Relaxed structures: P63/mmc PdTe(10-10) on P42/mnm CrO2(110)

3 cells of PdTe(10-10) on 4 of CrO2(110), with [0001] along [001]; the film is strained by +2.1% and −0.4% in the plane and −1.0% along its normal. The learned potential PET-MAD placed the film on the substrate, for up to three pairs of terminations. DFT then relaxed up to 6 Å on each side of the interface, with the rest of the substrate held and the rest of the film rigid, and the same atoms of each slab alone.

The interface (32 Cr, 64 O, 24 Pd and 24 Te atoms), relaxed in r2SCAN+rVV10:
144
Lattice="5.8283 0 0 0 12.4628 0 0 0 40.32" pbc="T T F"
O 0 0 6.982
O 2.914 0 6.982
O 0 6.231 6.982
O 2.914 6.231 6.982
Cr 1.457 0 8.212
Cr 4.371 0 8.212
O 1.457 1.886 8.212
O 4.371 1.886 8.212
Cr 0 3.116 8.212
Cr 2.914 3.116 8.212
O 1.457 4.346 8.212
O 4.371 4.346 8.212
Cr 1.457 6.231 8.212
Cr 4.371 6.231 8.212
O 1.457 8.117 8.212
O 4.371 8.117 8.212
Cr 0 9.347 8.212
Cr 2.914 9.347 8.212
O 1.457 10.577 8.212
O 4.371 10.577 8.212
O 0 0 9.442
O 2.914 0 9.442
O 0 6.231 9.442
O 2.914 6.231 9.442
O 0 3.116 10.098
O 2.914 3.116 10.098
O 0 9.347 10.098
O 2.914 9.347 10.098
Cr 0 0 11.328
Cr 2.914 0 11.328
O 1.457 1.23 11.328
O 4.371 1.23 11.328
Cr 1.457 3.116 11.328
Cr 4.371 3.116 11.328
O 1.457 5.002 11.328
O 4.371 5.002 11.328
Cr 0 6.231 11.328
Cr 2.914 6.231 11.328
O 1.457 7.461 11.328
O 4.371 7.461 11.328
Cr 1.457 9.347 11.328
Cr 4.371 9.347 11.328
O 1.457 11.233 11.328
O 4.371 11.233 11.328
O 0 3.116 12.557
O 2.914 3.116 12.557
O 0 9.347 12.557
O 2.914 9.347 12.557
O 0 0 13.213
O 2.914 0 13.213
O 0 6.231 13.213
O 2.914 6.231 13.213
Cr 1.45 0.003 14.402
Cr 4.378 0 14.402
O 1.454 1.889 14.45
O 4.372 1.887 14.45
Cr 2.914 3.117 14.432
O 1.454 4.346 14.447
O 4.372 4.348 14.447
Cr 1.448 6.232 14.403
Cr 4.38 6.234 14.404
Cr 5.828 3.117 14.489
O 1.452 8.118 14.456
O 4.368 8.12 14.458
Cr 2.909 9.348 14.473
Cr 5.824 9.348 14.495
O 1.453 10.579 14.458
O 4.368 10.578 14.46
O 2.914 0.017 15.65
O 2.914 6.225 15.649
O 0.001 0.012 15.661
O 0.001 6.227 15.665
O 2.909 3.116 16.335
O 5.823 3.119 16.386
O 2.918 9.349 16.354
O 0.005 9.35 16.375
Cr 2.913 0.003 17.394
Cr 2.913 6.24 17.392
Cr 5.827 0 17.457
Cr 5.827 6.244 17.47
Cr 1.521 3.121 17.601
Cr 4.302 3.121 17.592
O 1.487 7.441 17.634
O 4.347 7.444 17.625
Cr 1.487 9.354 17.646
Cr 4.346 9.354 17.649
O 1.485 11.266 17.628
O 4.349 11.263 17.619
O 1.468 1.198 17.665
O 4.352 1.195 17.669
O 1.473 5.044 17.66
O 4.347 5.046 17.664
O 2.907 3.119 18.78
O 5.821 3.127 18.849
O 0.004 9.371 18.824
O 2.931 9.353 18.818
Te 5.801 11.395 20.443
Te 5.8 7.043 20.458
Te 5.795 3.016 20.759
Pd 4.343 9.235 21.527
Pd 1.397 9.234 21.55
Pd 1.433 0.879 21.709
Pd 4.327 0.871 21.703
Pd 1.435 5.121 21.722
Pd 4.324 5.127 21.715
Te 2.875 7.226 22.637
Te 2.874 11.245 22.632
Te 2.88 3.011 22.74
Te 5.777 9.247 23.922
Te 5.789 0.908 24.054
Te 5.788 5.12 24.076
Pd 1.426 7.21 25.102
Pd 4.316 7.204 25.101
Pd 1.426 11.289 25.101
Pd 4.316 11.295 25.099
Pd 1.423 3.016 25.165
Pd 4.327 3.015 25.166
Te 2.874 0.944 26.329
Te 2.874 5.098 26.329
Te 2.874 9.252 26.329
Te 5.788 3.021 27.521
Te 5.788 7.175 27.521
Te 5.788 11.329 27.521
Pd 1.395 0.944 28.705
Pd 4.338 0.944 28.707
Pd 1.395 5.098 28.705
Pd 4.338 5.098 28.707
Pd 1.395 9.252 28.705
Pd 4.338 9.252 28.707
Te 2.865 3.021 29.82
Te 2.865 7.175 29.82
Te 2.865 11.329 29.82
Te 5.778 0.945 31.195
Te 5.778 5.099 31.195
Te 5.778 9.253 31.195
Pd 1.434 3.018 32.186
Pd 4.293 3.024 32.186
Pd 1.434 7.172 32.186
Pd 4.293 7.178 32.186
Pd 1.434 11.326 32.186
Pd 4.293 11.332 32.186
Te 2.866 0.945 33.376
Te 2.866 5.1 33.376
Te 2.866 9.254 33.376

The slab of P42/mnm CrO2(110) alone (32 Cr and 64 O atoms), relaxed in r2SCAN+rVV10:
96
Lattice="5.8283 0 0 0 12.4628 0 0 0 25.6" pbc="T T F"
O 0 0 6.897
O 2.914 0 6.897
O 0 6.231 6.897
O 2.914 6.231 6.897
Cr 1.457 0 8.127
Cr 4.371 0 8.127
O 1.457 1.886 8.127
O 4.371 1.886 8.127
Cr 0 3.116 8.127
Cr 2.914 3.116 8.127
O 1.457 4.346 8.127
O 4.371 4.346 8.127
Cr 1.457 6.231 8.127
Cr 4.371 6.231 8.127
O 1.457 8.117 8.127
O 4.371 8.117 8.127
Cr 0 9.347 8.127
Cr 2.914 9.347 8.127
O 1.457 10.577 8.127
O 4.371 10.577 8.127
O 0 0 9.356
O 2.914 0 9.356
O 0 6.231 9.356
O 2.914 6.231 9.356
O 0 3.116 10.012
O 2.914 3.116 10.012
O 0 9.347 10.012
O 2.914 9.347 10.012
Cr 0 0 11.242
Cr 2.914 0 11.242
O 1.457 1.23 11.242
O 4.371 1.23 11.242
Cr 1.457 3.116 11.242
Cr 4.371 3.116 11.242
O 1.457 5.002 11.242
O 4.371 5.002 11.242
Cr 0 6.231 11.242
Cr 2.914 6.231 11.242
O 1.457 7.461 11.242
O 4.371 7.461 11.242
Cr 1.457 9.347 11.242
Cr 4.371 9.347 11.242
O 1.457 11.233 11.242
O 4.371 11.233 11.242
O 0 3.116 12.472
O 2.914 3.116 12.472
O 0 9.347 12.472
O 2.914 9.347 12.472
O 0 0 13.128
O 2.914 0 13.128
O 0 6.231 13.128
O 2.914 6.231 13.128
Cr 1.457 0 14.313
Cr 4.372 0 14.313
Cr 1.457 6.231 14.313
Cr 4.372 6.231 14.313
O 1.458 1.883 14.36
O 4.372 1.886 14.378
Cr 0.006 3.116 14.389
Cr 2.911 3.116 14.389
O 1.458 4.348 14.36
O 4.372 4.345 14.378
O 1.458 8.114 14.36
O 4.371 8.117 14.378
Cr 0.006 9.347 14.389
Cr 2.911 9.347 14.39
O 1.458 10.58 14.36
O 4.371 10.577 14.378
O 0.003 0 15.577
O 2.912 0 15.576
O 0.003 6.231 15.577
O 2.912 6.231 15.576
O 0.038 3.116 16.267
O 2.881 3.116 16.273
O 0.039 9.347 16.267
O 2.88 9.347 16.273
Cr 2.919 0 17.331
Cr 5.828 0 17.335
Cr 2.919 6.232 17.331
Cr 5.828 6.231 17.336
Cr 4.381 3.116 17.449
Cr 4.383 9.347 17.451
O 1.461 1.19 17.604
O 4.372 1.198 17.564
O 1.461 5.042 17.605
O 4.372 5.034 17.565
O 1.461 7.421 17.605
O 4.372 7.429 17.564
O 1.461 11.274 17.605
O 4.372 11.265 17.564
Cr 1.47 3.116 17.735
Cr 1.472 9.347 17.734
O 0.075 3.116 18.663
O 2.843 3.116 18.679
O 0.073 9.347 18.661
O 2.843 9.347 18.68

The strained slab of P63/mmc PdTe(10-10) alone (24 Pd and 24 Te atoms), relaxed in r2SCAN+rVV10:
48
Lattice="5.8283 0 0 0 12.4628 0 0 0 25.92" pbc="T T F"
Te 5.809 3.073 6.517
Te 5.809 7.227 6.517
Te 5.809 11.381 6.517
Pd 1.415 0.996 7.699
Pd 4.374 0.995 7.7
Pd 4.374 5.149 7.7
Pd 1.415 5.15 7.699
Pd 1.415 9.304 7.699
Pd 4.374 9.303 7.7
Te 2.894 3.072 8.684
Te 2.894 7.227 8.684
Te 2.894 11.381 8.684
Te 5.809 0.996 10.071
Te 5.809 5.15 10.071
Te 5.809 9.304 10.071
Pd 1.446 3.072 11.161
Pd 4.346 3.072 11.159
Pd 1.446 7.227 11.161
Pd 4.346 7.227 11.159
Pd 1.446 11.381 11.161
Pd 4.346 11.381 11.159
Te 2.898 0.996 12.364
Te 2.898 5.15 12.364
Te 2.898 9.304 12.364
Te 5.812 3.073 13.556
Te 5.812 7.227 13.556
Te 5.812 11.381 13.556
Pd 1.418 0.996 14.739
Pd 4.362 0.995 14.742
Pd 1.418 5.15 14.739
Pd 4.362 5.15 14.742
Pd 1.418 9.304 14.739
Pd 4.362 9.304 14.742
Te 2.889 3.072 15.855
Te 2.889 7.227 15.855
Te 2.889 11.381 15.855
Te 5.802 0.997 17.23
Te 5.802 5.151 17.23
Te 5.802 9.305 17.23
Pd 1.458 3.069 18.221
Pd 4.316 3.075 18.221
Pd 1.458 7.224 18.221
Pd 4.316 7.23 18.221
Pd 1.458 11.378 18.221
Pd 4.316 11.384 18.221
Te 2.89 0.997 19.41
Te 2.89 5.151 19.41
Te 2.89 9.306 19.41
